Relaxed structures: In0.5625Al0.125Ga0.3125As/InAs0.625P0.375 on InP(001)

Each layer is strained to the substrate's lattice, and an alloy is one quasirandom cell.

A superlattice of the two layers (Al2As41Ga9In37P7), relaxed in r2SCAN:
96
Lattice="8.3226 0 0 0 8.3226 0 0 0 36.158" pbc="T T T"
Ga 0.014 4.191 0.702
Ga 4.154 4.226 0.679
Ga 4.15 8.252 0.702
In 0.015 8.301 0.764
As 6.237 4.175 2.022
As 2.093 4.26 2.076
As 6.119 8.311 2.15
As 2.208 8.211 2.203
In 2.13 2.113 3.591
In 6.184 2.122 3.644
Ga 2.128 6.195 3.613
In 6.208 6.201 3.674
As 0.129 6.237 5.043
As 0.021 2.075 5.108
As 4.04 6.124 5.169
As 4.129 2.185 5.254
In 0.075 4.172 6.651
Al 4.106 4.172 6.662
In 0.08 8.304 6.653
In 4.101 8.298 6.664
As 6.144 4.177 8.001
As 6.254 8.315 8.125
As 2.2 4.166 8.223
As 2.087 0.002 8.347
Ga 2.118 2.124 9.649
In 6.206 2.126 9.626
Al 2.115 6.208 9.639
In 6.204 6.204 9.629
As 0.104 2.196 11.046
As 0.097 6.123 11.018
As 4.06 6.24 11.141
As 4.056 2.085 11.166
Ga 0.058 4.177 12.5
Ga 4.107 4.177 12.519
In 0.051 8.306 12.465
Ga 4.099 8.308 12.518
As 6.151 0.005 13.85
As 6.249 4.159 13.783
As 2.078 4.246 13.955
As 2.16 8.237 14.021
In 6.228 2.1 15.402
Ga 2.097 6.227 15.437
In 6.223 6.225 15.391
In 2.087 2.097 15.468
As 0.085 6.248 16.859
As 4.073 6.224 16.896
As 4.177 2.095 17.004
As 8.3 2.073 16.989
In 0.012 4.201 18.495
In 4.147 4.189 18.533
In 0.012 8.281 18.518
In 4.146 8.293 18.508
As 2.071 4.176 20.094
As 6.248 4.198 20.066
As 2.084 8.305 20.108
As 6.235 8.284 20.079
In 2.076 2.089 21.648
In 6.243 2.088 21.606
In 2.114 6.231 21.695
In 6.205 6.231 21.696
As 4.171 2.104 23.2
As 8.309 2.106 23.206
P 4.16 6.216 23.205
As 8.321 6.22 23.225
In 8.318 0.006 24.743
In 4.161 8.277 24.683
In 4.161 4.206 24.773
In 8.318 4.159 24.829
P 2.095 4.177 26.279
P 6.223 4.178 26.282
As 2.096 8.31 26.276
As 6.222 8.308 26.279
In 2.122 2.122 27.777
In 6.197 2.122 27.776
In 2.078 6.203 27.825
In 6.24 6.203 27.824
P 4.16 2.087 29.29
As 8.32 2.093 29.306
P 4.161 6.237 29.294
P 8.319 6.226 29.303
In 4.163 0.003 30.764
In 4.163 4.159 30.758
In 8.317 4.207 30.846
In 8.317 8.274 30.818
As 2.115 4.178 32.356
As 6.203 4.165 32.37
As 2.098 8.308 32.366
As 6.222 8.32 32.379
In 2.102 2.09 33.907
In 6.216 2.09 33.949
In 6.165 6.234 33.949
In 2.155 6.234 33.952
As 8.32 6.162 35.422
As 0.019 2.167 35.475
P 4.163 6.247 35.526
As 4.138 2.07 35.554
